Relaxed surfaces of BaNi2As2 (I4/mmm)

Miller indices refer to the conventional cell with roughly a = 4.1 Å, c = 12.0 Å. A slab's termination, or an adsorbate's site, needn't be the most stable one. Unless it was free, the lattice is the bulk crystal's, which may come from another functional.

A (103) slab (6 As, 3 Ba and 6 Ni atoms), relaxed in RPBE with the first 8 atoms held:
15
Lattice="4.1865 0 0 -2.0933 8.6927 0 0 0 23.037" pbc="T T F"
Ni 2.093 2.011 7.175
As 0 2.965 7.323
As 0 8.393 7.27
Ba 2.093 5.778 7.462
Ni 0 0.638 8.027
Ni 0 7.746 9.545
As 0 5.445 10.168
Ba 2.093 2.644 10.268
As 2.093 8.547 10.342
Ni 2.093 6.253 10.937
Ni 0 4.636 12.505
Ba 0 8.196 13.057
As 0 2.318 13.21
As 2.093 5.585 13.223
Ni 2.093 3.271 13.357

A (103) slab with F added as an adsorbate (12 As, 6 Ba, 1 F and 12 Ni atoms), relaxed in RPBE with the first 16 atoms held:
31
Lattice="8.3731 0 0 -2.0933 8.6927 0 0 0 23.037" pbc="T T F"
Ni 2.093 2.011 7.175
Ni 6.28 2.011 7.175
As 0 2.965 7.323
As 4.187 2.965 7.323
As 0 8.393 7.27
As 4.187 8.393 7.27
Ba 2.093 5.778 7.462
Ba 6.28 5.778 7.462
Ni 0 0.638 8.027
Ni 4.187 0.638 8.027
Ni 0 7.746 9.545
Ni 4.187 7.746 9.545
As 0 5.445 10.168
As 4.187 5.445 10.168
Ba 2.093 2.644 10.268
Ba 6.28 2.644 10.268
As 2.092 8.524 10.339
As 6.28 8.631 10.35
Ni 6.291 6.351 10.779
Ni 2.1 6.255 10.974
Ni -0.01 4.644 12.467
Ni 4.083 4.574 12.478
As 6.212 5.464 12.978
As -0.037 2.382 13.118
As 4.118 2.272 13.18
Ni 6.22 3.212 13.302
As 2.05 5.577 13.261
Ni 2.046 3.269 13.39
Ba -0.124 8.2 13.386
Ba 4.236 8.189 13.382
F 6.244 8.184 14.778

A (103) slab (12 As, 6 Ba and 12 Ni atoms), relaxed in RPBE with the first 16 atoms held:
30
Lattice="8.3731 0 0 -2.0933 8.6927 0 0 0 23.037" pbc="T T F"
Ni 2.093 2.011 7.175
Ni 6.28 2.011 7.175
As 0 2.965 7.323
As 4.187 2.965 7.323
As 0 8.393 7.27
As 4.187 8.393 7.27
Ba 2.093 5.778 7.462
Ba 6.28 5.778 7.462
Ni 0 0.638 8.027
Ni 4.187 0.638 8.027
Ni 0 7.746 9.545
Ni 4.187 7.746 9.545
As 0 5.445 10.168
As 4.187 5.445 10.168
Ba 2.093 2.644 10.268
Ba 6.28 2.644 10.268
As 2.093 8.554 10.348
As 6.28 8.553 10.348
Ni 2.095 6.261 10.937
Ni 6.281 6.261 10.939
Ni -0.001 4.636 12.503
Ni 4.185 4.636 12.503
Ba 0.002 8.187 13.064
Ba 4.19 8.187 13.064
As 0.001 2.308 13.193
As 4.187 2.308 13.195
As 2.092 5.583 13.228
As 6.279 5.585 13.23
Ni 2.094 3.267 13.34
Ni 6.281 3.268 13.337
